Relaxed structures: F-43m BP(110) on I4/m Ga2Te5(101)

6 cells of BP(110) on 2 of Ga2Te5(101), with [1-1-1] along [010]; the film is strained by +2.2% and −4.8% in the plane and +0.8% along its normal. The learned potential PET-MAD placed the film on the substrate, for up to three pairs of terminations. DFT then relaxed up to 6 Å on each side of the interface, with the rest of the substrate held and the rest of the film rigid, and the same atoms of each slab alone.

The interface (84 B, 20 Ga, 84 P and 50 Te atoms), relaxed in r2SCAN+rVV10:
238
Lattice="-4.8492 6.383 0 -8.4019 -6.383 0 0 0 61.44" pbc="T T F"
Te -11.577 -1.896 6.94
Te -4.951 -1.896 6.94
Te -8.481 -4.585 7.936
Te -6.705 1.798 7.936
Ga -6.092 -3.627 8.378
Ga -4.316 2.756 8.378
Te -9.393 -1.816 8.738
Te -2.768 -1.816 8.738
Te -9.924 0.951 9.967
Te -3.298 0.951 9.967
Ga -7.688 -5.763 10.196
Ga -5.911 0.62 10.196
Te -6.716 -1.825 10.607
Te -4.94 4.558 10.607
Te -8.644 -4.702 12.437
Te -6.867 1.681 12.437
Ga -7.682 -0.803 12.854
Ga -1.057 -0.803 12.854
Te -10.293 -1.074 13.191
Te -3.668 -1.074 13.191
Te -6.146 -4.669 14.157
Te -4.369 1.714 14.157
Te -6.847 -1.881 15.122
Te -5.071 4.502 15.122
Ga -9.459 -2.152 15.46
Ga -2.833 -2.152 15.46
Te -8.497 1.747 15.876
Te -1.871 1.747 15.876
Te -10.42 -1.018 17.65
Te -3.795 -1.018 17.65
Ga -4.609 -3.502 18.066
Ga -2.833 2.881 18.066
Te -7.221 -3.773 18.404
Te -5.444 2.61 18.404
Te -7.922 -0.985 19.369
Te -1.297 -0.985 19.369
Te -8.624 1.803 20.335
Te -1.998 1.803 20.335
Ga -6.386 -4.851 20.672
Ga -4.609 1.532 20.672
Te -12.05 -0.952 21.089
Te -5.424 -0.952 21.089
Te -7.347 -3.717 22.862
Te -5.571 2.666 22.862
Ga -8.162 -6.201 23.279
Ga -6.386 0.182 23.279
Te -8.997 -0.089 23.616
Te -2.371 -0.089 23.616
Te -4.849 -3.684 24.582
Te -3.073 2.699 24.582
Te -12.176 -0.896 25.547
Te -5.551 -0.896 25.547
Ga -8.162 -1.167 25.885
Ga -1.536 -1.167 25.885
Te -8.977 -3.651 26.302
Te -7.2 2.732 26.302
Te -9.111 0.057 28.007
Te -2.389 -0.214 28.218
Ga -10.054 -2.315 28.256
Ga -8.107 3.504 28.755
Te -4.044 3.414 29.069
Te -8.218 -6.239 29.229
Te -5.758 -2.508 29.205
Te -8.821 -3.523 30.226
Te -6.92 3.194 31.299
Ga -2.758 2.747 31.4
Ga -6.283 -3.204 31.742
Te -2.094 -0.076 31.746
Te -6.303 0.305 31.682
Te -10.713 0.371 31.675
P -8.845 -1.902 33.284
P -4.529 -1.95 33.323
B -8.157 2.922 33.306
B -3.697 2.898 33.285
P -4.804 4.514 33.305
P -8.58 -5.116 33.407
B -7.647 -3.411 33.376
B -7.798 -0.271 33.423
B -12.195 -0.217 33.378
P -9.035 1.213 33.439
B -3.475 -0.33 33.465
P -4.646 1.216 33.476
B -9.921 -1.891 34.943
P -6.962 2.863 34.931
P -2.542 2.851 34.921
B -5.923 4.495 34.941
P -6.555 -3.536 35
B -5.532 -1.915 35.001
P -2.322 -0.35 35.023
P -11.142 -0.339 35.005
P -6.734 -0.345 35.03
B -10.159 1.299 35.025
B -5.763 1.293 35.036
B -1.322 1.286 34.984
P -8.633 -5.129 36.609
B -7.635 -3.507 36.613
P -8.863 -1.948 36.592
P -4.43 -1.944 36.603
B -12.266 -0.316 36.597
B -7.854 -0.324 36.613
B -3.423 -0.32 36.62
P -9.05 1.258 36.617
P -4.631 1.262 36.617
B -8.051 2.887 36.581
B -3.627 2.883 36.571
P -4.861 4.437 36.587
P -6.531 -3.536 38.218
B -9.942 -1.915 38.215
B -5.524 -1.917 38.218
P -11.163 -0.348 38.213
P -6.744 -0.349 38.217
P -2.324 -0.35 38.224
B -10.162 1.28 38.219
B -5.742 1.279 38.218
B -1.328 1.276 38.218
P -6.956 2.849 38.206
P -2.542 2.848 38.206
B -5.95 4.468 38.212
P -8.627 -5.138 39.827
B -7.626 -3.513 39.827
P -8.844 -1.947 39.827
P -4.426 -1.947 39.827
B -12.259 -0.322 39.827
B -7.842 -0.322 39.827
B -3.425 -0.322 39.827
P -9.06 1.245 39.827
P -4.643 1.244 39.827
B -8.058 2.87 39.827
B -3.641 2.87 39.827
P -4.859 4.436 39.827
P -6.527 -3.543 41.44
B -9.942 -1.918 41.44
B -5.525 -1.918 41.44
P -11.16 -0.351 41.44
P -6.743 -0.351 41.44
P -2.326 -0.351 41.44
B -10.158 1.274 41.44
B -5.741 1.274 41.44
B -1.324 1.274 41.44
P -6.959 2.84 41.44
P -2.542 2.84 41.44
B -5.957 4.465 41.44
P -8.627 -5.138 43.053
B -7.626 -3.513 43.054
P -8.844 -1.947 43.053
P -4.426 -1.947 43.053
B -12.259 -0.322 43.054
B -7.842 -0.322 43.054
B -3.425 -0.322 43.054
P -9.06 1.245 43.053
P -4.643 1.244 43.053
B -8.058 2.87 43.054
B -3.641 2.87 43.054
P -4.859 4.436 43.053
P -6.527 -3.543 44.667
B -9.942 -1.918 44.667
B -5.525 -1.918 44.667
P -11.16 -0.351 44.667
P -6.743 -0.351 44.667
P -2.326 -0.351 44.667
B -10.158 1.274 44.667
B -5.741 1.274 44.667
B -1.324 1.274 44.667
P -6.959 2.84 44.667
P -2.542 2.84 44.667
B -5.957 4.465 44.667
P -8.627 -5.138 46.28
B -7.626 -3.513 46.281
P -8.844 -1.947 46.28
P -4.426 -1.947 46.28
B -12.259 -0.322 46.281
B -7.842 -0.322 46.281
B -3.425 -0.322 46.281
P -9.06 1.245 46.28
P -4.643 1.244 46.28
B -8.058 2.87 46.281
B -3.641 2.87 46.281
P -4.859 4.436 46.28
P -6.527 -3.543 47.894
B -9.942 -1.918 47.894
B -5.525 -1.918 47.894
P -11.16 -0.351 47.894
P -6.743 -0.351 47.894
P -2.326 -0.351 47.894
B -10.158 1.274 47.894
B -5.741 1.274 47.894
B -1.324 1.274 47.894
P -6.959 2.84 47.894
P -2.542 2.84 47.894
B -5.957 4.465 47.894
P -8.627 -5.138 49.507
B -7.626 -3.513 49.507
P -8.844 -1.947 49.507
P -4.426 -1.947 49.507
B -12.259 -0.322 49.507
B -7.842 -0.322 49.507
B -3.425 -0.322 49.507
P -9.06 1.245 49.507
P -4.643 1.244 49.507
B -8.058 2.87 49.507
B -3.641 2.87 49.507
P -4.859 4.436 49.507
P -6.53 -3.545 51.129
B -9.943 -1.918 51.108
B -5.526 -1.918 51.108
P -11.164 -0.354 51.129
P -6.746 -0.354 51.129
P -2.329 -0.354 51.129
B -10.159 1.274 51.108
B -5.742 1.274 51.108
B -1.325 1.274 51.108
P -6.963 2.838 51.129
P -2.546 2.838 51.129
B -5.958 4.465 51.108
P -8.612 -5.15 52.731
P -8.828 -1.959 52.731
P -4.411 -1.959 52.731
P -9.044 1.233 52.731
P -4.627 1.233 52.731
P -4.843 4.424 52.731
B -7.625 -3.512 52.765
B -12.258 -0.32 52.765
B -7.841 -0.32 52.765
B -3.424 -0.32 52.765
B -8.057 2.871 52.765
B -3.64 2.871 52.765
B -10.201 -1.996 54.03
B -5.784 -1.996 54.03
B -10.417 1.195 54.03
B -6.001 1.195 54.03
B -1.583 1.195 54.03
B -6.217 4.387 54.03
P -6.601 -3.629 54.526
P -11.234 -0.437 54.526
P -6.817 -0.437 54.526
P -2.4 -0.437 54.526
P -7.033 2.754 54.526
P -2.616 2.754 54.526

The strained slab of F-43m BP(110) alone (84 B and 84 P atoms), relaxed in r2SCAN+rVV10:
168
Lattice="-4.8492 6.383 0 -8.4019 -6.383 0 0 0 34.56" pbc="T T F"
P -8.761 -5.348 6.601
P -8.977 -2.156 6.601
P -4.56 -2.156 6.601
P -9.193 1.035 6.601
P -4.776 1.035 6.601
P -4.992 4.227 6.601
B -7.936 -3.719 7.105
B -12.568 -0.528 7.105
B -8.152 -0.527 7.105
B -3.735 -0.527 7.105
B -8.368 2.664 7.105
B -3.951 2.664 7.105
P -6.556 -3.675 8.402
B -9.984 -2.037 8.382
B -5.567 -2.036 8.382
P -11.189 -0.484 8.402
P -6.772 -0.484 8.403
P -2.355 -0.484 8.402
B -10.2 1.155 8.381
B -5.783 1.155 8.382
B -1.366 1.155 8.382
P -6.988 2.707 8.403
P -2.571 2.707 8.403
B -5.999 4.347 8.382
P -8.668 -5.261 10.006
B -7.665 -3.637 10.033
P -8.885 -2.07 10.006
P -4.467 -2.07 10.006
B -12.299 -0.446 10.032
B -7.881 -0.446 10.033
B -3.464 -0.445 10.033
P -9.1 1.122 10.006
P -4.684 1.122 10.006
B -8.098 2.746 10.033
B -3.68 2.746 10.033
P -4.9 4.313 10.006
P -6.562 -3.661 11.635
B -9.978 -2.037 11.629
B -5.561 -2.038 11.629
P -11.196 -0.469 11.635
P -6.778 -0.469 11.635
P -2.361 -0.469 11.635
B -10.194 1.154 11.629
B -5.777 1.154 11.629
B -1.36 1.154 11.629
P -6.995 2.722 11.635
P -2.577 2.723 11.635
B -5.993 4.345 11.629
P -8.665 -5.258 13.243
B -7.662 -3.633 13.243
P -8.881 -2.067 13.243
P -4.463 -2.067 13.243
B -12.296 -0.441 13.243
B -7.879 -0.441 13.243
B -3.462 -0.441 13.243
P -9.097 1.125 13.243
P -4.68 1.125 13.243
B -8.095 2.75 13.243
B -3.678 2.75 13.243
P -4.896 4.316 13.243
P -6.564 -3.662 14.856
B -9.979 -2.037 14.856
B -5.562 -2.037 14.856
P -11.197 -0.471 14.856
P -6.78 -0.471 14.856
P -2.363 -0.471 14.856
B -10.195 1.154 14.856
B -5.778 1.154 14.856
B -1.361 1.154 14.856
P -6.996 2.721 14.856
P -2.579 2.721 14.856
B -5.994 4.346 14.856
P -8.665 -5.258 16.47
B -7.662 -3.633 16.47
P -8.881 -2.067 16.47
P -4.463 -2.067 16.47
B -12.296 -0.441 16.47
B -7.879 -0.441 16.47
B -3.462 -0.441 16.47
P -9.097 1.125 16.47
P -4.68 1.125 16.47
B -8.095 2.75 16.47
B -3.678 2.75 16.47
P -4.896 4.316 16.47
P -6.564 -3.662 18.083
B -9.979 -2.037 18.083
B -5.562 -2.037 18.083
P -11.197 -0.471 18.083
P -6.78 -0.471 18.083
P -2.363 -0.471 18.083
B -10.195 1.154 18.083
B -5.778 1.154 18.083
B -1.361 1.154 18.083
P -6.996 2.721 18.083
P -2.579 2.721 18.083
B -5.994 4.346 18.083
P -8.665 -5.258 19.697
B -7.662 -3.633 19.697
P -8.881 -2.067 19.697
P -4.463 -2.067 19.697
B -12.296 -0.441 19.697
B -7.879 -0.441 19.697
B -3.462 -0.441 19.697
P -9.097 1.125 19.697
P -4.68 1.125 19.697
B -8.095 2.75 19.697
B -3.678 2.75 19.697
P -4.896 4.316 19.697
P -6.564 -3.662 21.31
B -9.979 -2.037 21.31
B -5.562 -2.037 21.31
P -11.197 -0.471 21.31
P -6.78 -0.471 21.31
P -2.363 -0.471 21.31
B -10.195 1.154 21.31
B -5.778 1.154 21.31
B -1.361 1.154 21.31
P -6.996 2.721 21.31
P -2.579 2.721 21.31
B -5.994 4.346 21.31
P -8.665 -5.258 22.924
B -7.662 -3.633 22.924
P -8.881 -2.067 22.924
P -4.463 -2.067 22.924
B -12.296 -0.441 22.924
B -7.879 -0.441 22.924
B -3.462 -0.441 22.924
P -9.097 1.125 22.924
P -4.68 1.125 22.924
B -8.095 2.75 22.924
B -3.678 2.75 22.924
P -4.896 4.316 22.924
P -6.567 -3.665 24.545
B -9.98 -2.037 24.524
B -5.563 -2.037 24.524
P -11.2 -0.473 24.545
P -6.784 -0.473 24.545
P -2.366 -0.473 24.545
B -10.196 1.154 24.524
B -5.779 1.154 24.524
B -1.362 1.154 24.524
P -7 2.718 24.545
P -2.583 2.718 24.545
B -5.995 4.346 24.524
P -8.649 -5.27 26.147
P -8.865 -2.079 26.147
P -4.448 -2.079 26.147
P -9.081 1.113 26.147
P -4.664 1.113 26.147
P -4.88 4.305 26.147
B -7.662 -3.632 26.181
B -12.295 -0.44 26.181
B -7.878 -0.44 26.181
B -3.461 -0.44 26.181
B -8.094 2.752 26.181
B -3.677 2.752 26.181
B -10.239 -2.116 27.447
B -5.821 -2.116 27.447
B -10.454 1.076 27.447
B -6.037 1.076 27.447
B -1.621 1.076 27.447
B -6.254 4.267 27.447
P -6.638 -3.748 27.943
P -11.271 -0.557 27.943
P -6.854 -0.557 27.943
P -2.437 -0.557 27.943
P -7.07 2.635 27.943
P -2.653 2.635 27.943
